Relaxed structures: Ta3MoVSe10

One point defect at a time was put into Ta3MoVSe10: Se vacancy (site 2 of 10); Mo-on-Se antisite (site 9 of 10). The perfect cell has 45 atoms. Its lattice was held, and the atoms relaxed.

Ta3MoVSe10 (R3m), spin-polarized, relaxed in r2SCAN+rVV10:
{"group": "R3m", "cell": {"a": 3.406, "c": 96.666}, "sites": [["Mo", "3a", 0, 0, 0.7999], ["Se", "3a", 0, 0, 0.0514], ["Se", "3a", 0, 0, 0.0837], ["Se", "3a", 0, 0, 0.2499], ["Se", "3a", 0, 0, 0.2846], ["Se", "3a", 0, 0, 0.4498], ["Se", "3a", 0, 0, 0.4834], ["Se", "3a", 0, 0, 0.6506], ["Se", "3a", 0, 0, 0.6854], ["Se", "3a", 0, 0, 0.8491], ["Se", "3a", 0, 0, 0.8839], ["Ta", "3a", 0, 0, 0.0013], ["Ta", "3a", 0, 0, 0.1998], ["Ta", "3a", 0, 0, 0.6006], ["V", "3a", 0, 0, 0.4008]]}

Ta3MoVSe10 (R3m), spin-polarized, relaxed in rVV10:
{"group": "R3m", "cell": {"a": 3.452, "c": 96.566}, "sites": [["Mo", "3a", 0, 0, 0.7998], ["Se", "3a", 0, 0, 0.0512], ["Se", "3a", 0, 0, 0.0841], ["Se", "3a", 0, 0, 0.2495], ["Se", "3a", 0, 0, 0.2849], ["Se", "3a", 0, 0, 0.4494], ["Se", "3a", 0, 0, 0.4836], ["Se", "3a", 0, 0, 0.6503], ["Se", "3a", 0, 0, 0.6857], ["Se", "3a", 0, 0, 0.8488], ["Se", "3a", 0, 0, 0.8841], ["Ta", "3a", 0, 0, 0.0014], ["Ta", "3a", 0, 0, 0.1998], ["Ta", "3a", 0, 0, 0.6005], ["V", "3a", 0, 0, 0.401]]}

A neutral Se vacancy (site 2 of 10) in Ta3MoVSe10 (R3m), 45-atom cell, spin-polarized, relaxed in r2SCAN+rVV10:
44
Lattice="-5.1096 -2.9501 0 5.1096 -2.9501 0 1.7032 0.9833 32.222" pbc="T T T"
Se 0 -3.932 1.634
Se -1.706 -0.985 1.634
Se 1.704 -0.985 1.634
Se -3.407 -1.967 4.762
Se 0 -1.967 4.762
Se 3.406 -1.967 4.762
Ta 0 -3.933 6.445
Ta -1.704 -0.984 6.445
Ta 1.703 -0.984 6.445
Se -3.407 -1.967 8.121
Se 0 -1.967 8.121
Se 3.406 -1.967 8.121
Se -1.703 -2.95 11.249
Se 1.704 -2.95 11.249
Se 0 0 11.249
Ta -3.406 -1.966 12.931
Ta 0.001 -1.966 12.931
Ta 3.407 -1.966 12.931
Se -1.703 -2.95 14.608
Se 1.704 -2.95 14.608
Se 0 0 14.608
Se 0.002 -3.934 17.703
Se -1.704 -0.984 17.703
Se 1.704 -0.981 17.703
Mo -1.701 -2.951 19.325
Mo 1.704 -2.947 19.325
Mo -0.001 -0.001 19.325
Se 0.007 -3.937 20.948
Se -1.709 -0.987 20.948
Se 1.704 -0.976 20.948
Se 0 -1.967 24.008
Se 3.406 -1.967 24.008
V -0.402 -3.702 25.728
Se -3.407 -1.967 25.73
V 1.703 -1.447 25.728
V -1.301 -0.751 25.727
Se 0 -1.967 27.445
Se 3.406 -1.967 27.445
Se 1.703 -2.955 30.496
Se -1.707 -2.948 30.496
Se 0.003 0.002 30.496
Ta -3.407 -1.967 32.184
Ta 0 -1.967 32.176
Ta 3.406 -1.967 32.176

A neutral Se vacancy (site 2 of 10) in Ta3MoVSe10 (R3m), 45-atom cell, spin-polarized, relaxed in rVV10:
44
Lattice="-5.1779 -2.9894 0 5.1779 -2.9894 0 1.726 0.9965 32.1887" pbc="T T T"
Se -0.001 -3.984 1.638
Se -1.729 -0.998 1.638
Se 1.727 -0.998 1.638
Se -3.452 -1.993 4.715
Se 0 -1.993 4.715
Se 3.452 -1.993 4.715
Ta 0 -3.986 6.426
Ta -1.726 -0.997 6.426
Ta 1.726 -0.997 6.426
Se -3.452 -1.993 8.131
Se 0 -1.993 8.131
Se 3.452 -1.993 8.131
Se -1.725 -2.989 11.207
Se 1.727 -2.989 11.207
Se 0.001 0 11.207
Ta -3.451 -1.992 12.917
Ta 0.001 -1.992 12.917
Ta 3.453 -1.992 12.917
Se -1.725 -2.989 14.622
Se 1.727 -2.989 14.622
Se 0.001 0 14.622
Se 0.003 -3.986 17.679
Se -1.727 -0.997 17.679
Se 1.727 -0.994 17.679
Mo -1.722 -2.991 19.333
Mo 1.727 -2.986 19.333
Mo -0.002 -0.001 19.333
Se 0.009 -3.99 20.985
Se -1.733 -1 20.985
Se 1.727 -0.987 20.985
Se 0 -1.993 24.01
Se 3.451 -1.993 24.01
V -0.394 -3.759 25.716
Se -3.452 -1.993 25.686
V 1.725 -1.451 25.716
V -1.333 -0.77 25.716
Se -0.001 -1.993 27.416
Se 3.451 -1.993 27.416
Se -1.732 -2.987 30.411
Se 1.725 -2.995 30.411
Se 0.003 0.002 30.411
Ta -3.453 -1.994 32.129
Ta -0.001 -1.994 32.12
Ta 3.451 -1.994 32.12

A neutral Mo-on-Se antisite (site 9 of 10) in Ta3MoVSe10 (R3m), 45-atom cell, spin-polarized, relaxed in r2SCAN+rVV10:
45
Lattice="-5.1096 -2.9501 0 5.1096 -2.9501 0 1.7032 0.9833 32.222" pbc="T T T"
Se -0.017 -3.926 1.53
Se 3.389 -3.926 1.53
Se 1.687 -0.976 1.53
Se -3.395 -1.973 4.739
Se 0.013 -1.974 4.74
Se 3.419 -1.974 4.74
Ta 0.011 -3.94 6.423
Ta -1.691 -0.992 6.422
Ta 1.717 -0.99 6.422
Se -3.395 -1.974 8.101
Se 0.014 -1.973 8.104
Se 3.419 -1.976 8.104
Se -1.676 -2.966 11.249
Se 1.685 -3.042 11.341
Se 5.18 -2.888 11.341
Ta -0.022 -1.978 12.94
Ta 3.405 -1.942 12.94
Ta -3.256 -2.054 13.052
Se 1.719 -3.01 14.757
Se 0.059 0.016 14.757
Mo -0.893 -3.418 14.926
Se -0.111 -3.87 17.655
Se 3.327 -3.905 17.66
Se 1.638 -0.93 17.66
Mo -1.798 -2.896 19.304
Mo 1.63 -2.897 19.272
Mo 5.027 -2.914 19.272
Se -0.076 -3.89 20.899
Se 3.324 -3.876 20.918
Se 1.612 -0.942 20.918
Se 1.646 -4.885 24.069
Se -0.059 -1.936 24.069
Se 3.349 -1.934 24.069
V -0.057 -3.902 25.636
V 3.349 -3.902 25.635
V 1.646 -0.952 25.635
Se 1.647 -4.886 27.193
Se -0.056 -1.936 27.193
Se 3.35 -1.936 27.193
Se -1.721 -2.942 30.389
Se 1.685 -2.942 30.389
Se 5.091 -2.942 30.389
Ta 1.686 -4.909 32.072
Ta -0.017 -1.958 32.072
Ta 3.388 -1.958 32.072

A neutral Mo-on-Se antisite (site 9 of 10) in Ta3MoVSe10 (R3m), 45-atom cell, spin-polarized, relaxed in rVV10:
45
Lattice="-5.1779 -2.9894 0 5.1779 -2.9894 0 1.726 0.9965 32.1887" pbc="T T T"
Se -0.01 -3.983 1.567
Se 3.442 -3.983 1.567
Se 1.716 -0.994 1.567
Se -3.441 -2 4.679
Se 0.012 -2 4.68
Se 3.464 -2 4.68
Ta 0.011 -3.993 6.391
Ta -1.713 -1.005 6.389
Ta 1.739 -1.004 6.389
Se -3.441 -2 8.096
Se 0.014 -1.999 8.099
Se 3.464 -2.003 8.099
Se -1.692 -3.006 11.153
Se 1.716 -3.092 11.258
Se 5.264 -2.925 11.258
Ta -0.016 -2.002 12.879
Ta 3.454 -1.97 12.879
Ta -3.277 -2.091 13.014
Se 1.744 -3.041 14.737
Se 0.057 0.015 14.737
Mo -0.935 -3.443 14.881
Se -0.132 -3.91 17.644
Se 3.354 -3.947 17.644
Se 1.643 -0.931 17.644
Mo -1.841 -2.923 19.319
Mo 1.636 -2.924 19.289
Mo 5.076 -2.945 19.289
Se -0.095 -3.932 20.944
Se 3.351 -3.918 20.965
Se 1.616 -0.944 20.965
Se 1.675 -4.957 24.042
Se -0.052 -1.968 24.042
Se 3.401 -1.966 24.042
V -0.05 -3.961 25.634
V 3.402 -3.961 25.633
V 1.676 -0.972 25.633
Se 1.678 -4.959 27.215
Se -0.048 -1.969 27.215
Se 3.403 -1.969 27.215
Se -1.737 -2.986 30.336
Se 1.715 -2.986 30.336
Se 5.167 -2.986 30.336
Ta 1.715 -4.98 32.046
Ta -0.01 -1.99 32.046
Ta 3.441 -1.99 32.046
